Relaxed structures: P63/mmc Zr(10-11) on Im-3m Na(110)

5 cells of Zr(10-11) on 8 of Na(110), with [1-543] along [1-12]; the film is strained by +3.4% and +1.1% in the plane and −2.1% along its normal. The learned potential PET-MAD placed the film on the substrate, for up to three pairs of terminations. DFT then relaxed up to 6 Å on each side of the interface, with the rest of the substrate held and the rest of the film rigid, and the same atoms of each slab alone.

The interface (Na32Zr50), relaxed in r2SCAN+rVV10:
82
Lattice="0 10.2471 0 -9.6611 -3.4157 0 0 0 34.56" pbc="T T F"
Na -8.452 -1.709 6.556
Na -9.66 1.707 6.556
Na -6.037 1.706 6.556
Na -2.414 1.707 6.556
Na -7.245 5.122 6.556
Na -3.622 5.122 6.556
Na -4.829 8.538 6.556
Na -1.206 8.538 6.556
Na -7.245 -0.005 9.511
Na -3.622 -0.005 9.511
Na -8.452 3.41 9.511
Na -4.83 3.41 9.511
Na -1.207 3.41 9.511
Na -9.66 6.826 9.511
Na -6.037 6.826 9.511
Na -2.414 6.826 9.511
Na -8.46 -1.704 12.317
Na -1.21 8.544 12.32
Na -6.025 1.693 12.401
Na -9.605 1.757 12.356
Na -7.233 5.12 12.364
Na -3.601 5.118 12.405
Na -4.855 8.476 12.357
Na -2.397 1.689 12.497
Na -7.309 -0.143 15.33
Na -0.163 0.131 15.313
Na -2.265 6.935 15.34
Na -4.485 3.172 15.446
Na -4.011 -0.34 15.493
Na -1.027 3.877 15.461
Na -8.345 3.676 15.556
Na -6.216 6.687 15.56
Zr -2.005 -0.57 18.187
Zr -7.835 1.48 18.188
Zr -0.075 2.157 18.187
Zr -5.91 4.235 18.207
Zr -3.956 6.973 18.191
Zr -6.556 -1.429 18.588
Zr -4.648 1.293 18.597
Zr -2.708 4.038 18.593
Zr -8.496 6.071 18.583
Zr -0.775 6.748 18.588
Zr -4.004 -1.195 20.47
Zr -2.071 1.525 20.465
Zr -7.88 3.569 20.47
Zr -0.152 4.252 20.468
Zr -5.937 6.317 20.471
Zr -6.642 0.661 20.949
Zr -2.774 6.132 20.949
Zr -8.567 -2.072 20.951
Zr -4.708 3.398 20.955
Zr -0.837 8.859 20.951
Zr -6.115 -1.76 22.9
Zr -4.183 0.973 22.9
Zr -2.251 3.705 22.9
Zr -8.047 5.755 22.9
Zr -0.319 6.438 22.9
Zr -8.74 0.101 23.363
Zr -1.011 0.784 23.363
Zr -6.808 2.833 23.363
Zr -4.875 5.566 23.363
Zr -2.943 8.299 23.363
Zr -8.165 -2.366 25.274
Zr -6.233 0.366 25.274
Zr -4.301 3.099 25.274
Zr -2.369 5.831 25.274
Zr -0.437 8.564 25.274
Zr -3.092 0.228 25.823
Zr -8.888 2.278 25.823
Zr -1.159 2.961 25.823
Zr -6.956 5.01 25.823
Zr -5.024 7.743 25.823
Zr -8.157 -0.316 27.561
Zr -0.429 0.367 27.561
Zr -6.225 2.417 27.561
Zr -4.293 5.149 27.561
Zr -2.361 7.882 27.561
Zr -5.075 -0.417 28.045
Zr -3.143 2.315 28.045
Zr -8.94 4.365 28.045
Zr -1.211 5.048 28.045
Zr -7.008 7.097 28.045

The strained slab of P63/mmc Zr(10-11) alone (Zr50), relaxed in r2SCAN+rVV10:
50
Lattice="0 10.2471 0 -9.6611 -3.4157 0 0 0 23.04" pbc="T T F"
Zr -1.983 -0.59 6.593
Zr -7.781 1.458 6.593
Zr -0.052 2.142 6.59
Zr -5.848 4.193 6.591
Zr -3.917 6.923 6.591
Zr -6.577 -1.414 7.095
Zr -4.641 1.325 7.095
Zr -2.71 4.054 7.095
Zr -8.505 6.107 7.095
Zr -0.779 6.786 7.095
Zr -3.973 -1.226 8.84
Zr -2.043 1.508 8.841
Zr -7.838 3.556 8.84
Zr -0.111 4.24 8.841
Zr -5.908 6.29 8.842
Zr -8.551 -2.058 9.362
Zr -6.617 0.673 9.363
Zr -4.686 3.407 9.362
Zr -2.754 6.138 9.362
Zr -0.82 8.871 9.363
Zr -6.088 -1.759 11.287
Zr -4.156 0.973 11.287
Zr -2.224 3.706 11.287
Zr -8.02 5.755 11.287
Zr -0.291 6.438 11.287
Zr -8.712 0.101 11.749
Zr -0.984 0.785 11.749
Zr -6.78 2.834 11.749
Zr -4.848 5.567 11.749
Zr -2.916 8.299 11.749
Zr -8.138 -2.366 13.661
Zr -6.206 0.367 13.661
Zr -4.274 3.099 13.661
Zr -2.341 5.832 13.661
Zr -0.409 8.565 13.661
Zr -3.064 0.229 14.21
Zr -8.861 2.279 14.21
Zr -1.132 2.962 14.21
Zr -6.929 5.011 14.21
Zr -4.997 7.744 14.21
Zr -8.13 -0.315 15.948
Zr -0.401 0.368 15.948
Zr -6.198 2.417 15.948
Zr -4.266 5.15 15.948
Zr -2.333 7.883 15.948
Zr -5.048 -0.416 16.432
Zr -3.116 2.316 16.432
Zr -8.912 4.366 16.432
Zr -1.184 5.049 16.432
Zr -6.98 7.098 16.432
